Relaxed surfaces of MnAl7Nb8O31F (P1)

Miller indices refer to the conventional cell with roughly a = 12.2 Å, b = 7.6 Å, c = 6.5 Å, alpha = 90.0°, beta = 107.5°, gamma = 90.0°. A slab's termination, or an adsorbate's site, needn't be the most stable one. Unless it was free, the lattice is the bulk crystal's, which may come from another functional.

A (001) slab (14 Al, 2 F, 2 Mn, 16 Nb and 62 O atoms, net moment 10 μB), relaxed in r2SCAN with the first 40 atoms held:
96
Lattice="7.5566 0 0 -0.0233 12.2342 0 0 0 25.6197" pbc="T T F"
Nb 1.88 4.315 11.302
Nb 5.655 4.328 11.309
Nb 3.752 10.417 11.323
O 3.775 3.794 11.499
Nb 7.525 10.466 11.474
O 7.538 3.823 11.552
Al 5.669 7.945 11.573
O 1.874 9.876 11.566
O 5.617 9.876 11.587
Al 3.767 1.823 11.686
Al 7.547 1.857 11.706
Al 1.836 7.932 11.662
O 7.502 8.304 11.829
O 1.882 2.214 11.92
O 5.653 2.214 11.904
O 1.855 6.083 11.903
O 3.793 8.296 11.918
O 3.749 12.199 11.934
O -0.001 0.051 12
O 5.658 6.115 11.99
O 1.933 4.154 13.639
O 1.955 7.957 13.62
O 3.766 1.942 13.659
O 7.539 2 13.69
O 5.606 4.087 13.65
F 5.534 8.112 13.729
O 3.727 10.255 13.68
O 7.483 10.444 13.693
Al 1.9 2.324 13.89
Al 5.63 2.274 13.892
Al 3.682 8.409 13.894
O 3.807 6.438 14.05
O 1.898 0.39 14.076
O 5.627 0.385 14.09
O 7.507 6.322 14.094
Mn 0.095 8.515 14.058
Nb 5.651 5.812 14.244
Nb 1.879 5.918 14.254
Nb 3.733 12.044 14.274
Nb 7.523 12.171 14.315
O 7.551 0.294 7.264
O 1.732 6.143 7.343
O 5.786 6.052 7.339
F 5.187 10.054 7.295
O 3.681 0.195 7.356
O 2.115 9.884 7.405
O 7.521 3.922 7.484
O 3.761 3.969 7.513
O 3.789 7.966 7.643
O 7.45 8.471 7.569
O 1.879 2.446 7.655
O 5.619 2.398 7.685
Al 5.658 4.304 7.745
Al 1.836 4.377 7.734
Mn 0.202 10.607 7.698
Al 3.619 10.714 7.771
Nb 5.652 7.744 7.974
Nb 1.867 7.878 7.987
Nb 3.735 1.93 8.056
Nb 7.54 1.922 8.062
O 1.855 4.47 9.525
O 5.666 4.483 9.537
O 3.783 10.596 9.527
O 7.502 10.649 9.703
O 3.737 1.718 9.836
O 5.654 7.707 9.77
O 1.858 7.81 9.783
O -0.001 1.725 9.857
O 5.658 2.445 15.76
O 1.864 2.453 15.753
O 3.75 8.514 15.754
O 1.874 5.826 16.032
O 5.634 5.761 16.032
O 7.469 8.643 16.031
O 3.731 11.915 16.045
O 7.524 11.95 16.094
Nb 1.867 2.327 17.549
Nb 5.648 2.324 17.555
Nb 3.742 8.417 17.563
Al 1.848 5.909 17.84
Al 5.638 5.898 17.838
Nb 7.511 8.473 17.778
Al 3.735 12.025 17.848
O 3.756 1.81 17.91
Al 7.516 12.037 17.891
O 7.538 1.784 17.962
O 1.873 7.9 18.019
O 5.605 7.881 18.042
O 1.889 0.243 18.103
O 5.628 0.244 18.101
O 3.738 6.32 18.057
O 7.525 6.33 18.122
O 1.854 4.078 18.168
O 5.644 4.072 18.185
O 3.742 10.184 18.157
O 7.514 10.255 18.365
